Computed properties of Be6CdHgSe8 (F-43m)

This crystal was built from Mg3HgS4 (P-43m; itself a constructed crystal) by replacing Mg by Be, then replacing 50% of the Hg by Cd in an ordered pattern, then replacing S by Se.

VASP relaxed the cell in HSE06, with PBE PAW potentials (Be, Se, Cd, Hg), a 450 eV cutoff, Gaussian smearing of 0.02 eV, 25% exact exchange screened at 0.2 1/Å, and energies, forces and stresses corrected to twice the k-points along each axis by r2SCAN's change. A copy was also relaxed with r2SCAN (VASP) and the machine-learned potential MACE-MPA-0.

Computing times, on virtual CPUs of a shared Intel Xeon server
Method | k-points | One run
HSE06 (VASP) | 2×2×2 | 7.8 min on 1 CPU
r2SCAN (VASP) | 5×5×5 | 3.8 min on 1 CPU
r2SCAN-L (VASP) | 5×5×5 | 3.8 min on 1 CPU
TPSSh (VASP) | 3×3×3 | 4 min on 8 CPUs
HSE06+BSE (VASP) | 5×5×5 | 37 min on 16 CPUs
MACE-MPA-0 | n/a | under 1 s on 1 CPU
One run is the wall time to compute the 16-atom cell from scratch, at fixed geometry with those k-points, plus any analysis of its bands, orbitals and charges, which differs between methods. Semilocal runs correct the energies, forces and stresses of HSE06 (VASP) for a coarse k-mesh, and a single run's time leaves them out. The time of a method with +BSE in its name includes its semilocal bands and screening, but not the run whose gap it borrows.

Spin-orbit coupling is left out of the properties listed below, though the crystal holds Hg. Optical values are for the mean permittivity over polarisations, from direct transitions, broadened by 0.1 eV or more, and lack excitons, local fields and phonons. They have a k-mesh of their own (8×8×8), which can leave them a few per cent off. For HSE06 they come from its own bands, often on a coarser mesh. The onset of absorption is not the band gap. In tests on known crystals, it was typically 23% too low in PBEsol and 8% too low in r2SCAN, but 9% too high with the hybrid HSE06. In tests on transparent crystals, the index at 589 nm was typically 11% too high in PBEsol and 6% too high in r2SCAN, and 3 or 4% off with the hybrid HSE06. The HSE06 k-mesh is coarse, which can put its gap about 0.05 eV off.

data_Be6CdHgSe8
_symmetry_space_group_name_H-M 'F-43m'
_symmetry_Int_Tables_number 216
_cell_length_a 10.826
_cell_length_b 10.826
_cell_length_c 10.826
_cell_angle_alpha 90
_cell_angle_beta 90
_cell_angle_gamma 90
loop_
_atom_site_label
_atom_site_fract_x
_atom_site_fract_y
_atom_site_fract_z
Be1 0.0003 0.25 0.25
Se1 0.1362 0.1362 0.1362
Se2 0.1369 0.1369 0.6369
Cd1 0 0 0
Hg1 0 0 0.5

Property | HSE06 | r2SCAN | MACE-MPA-0
Band gap (eV) | 2.84 | 2.21 | n/a
Formation energy (eV/atom) | −0.746 | −0.740 | −0.612
Volume per atom (Å³) | 19.83 | 20.00 | 20.51
Onset of strong absorption (10 per μm), in eV | 3.91 | 3.34 | n/a
Reflectance at 589 nm (%) | 18.8 | 21.9 | n/a
Refractive index at 589 nm | 2.53 | 2.76 | n/a

In HSE06 the gap is direct; the valence edge is mainly Se p. Excitons were added by the Bethe-Salpeter equation (HSE06+BSE, in VASP), on r2SCAN bands moved rigidly to the gap of HSE06. The equation's k-mesh and limited bands can put its refractive index 5% off, or 10% near the absorption edge. HSE06's gap is often 1 to 3 eV too narrow in a wide-gap crystal, and about 1 eV in a thin film, which puts the excitons too low by as much, and an index up to 15% too high. In HSE06+BSE, the mean refractive index at 589 nm is 2.76.

At 0 K, PBEsol in the program VASP finds no imaginary vibration at the zone centre.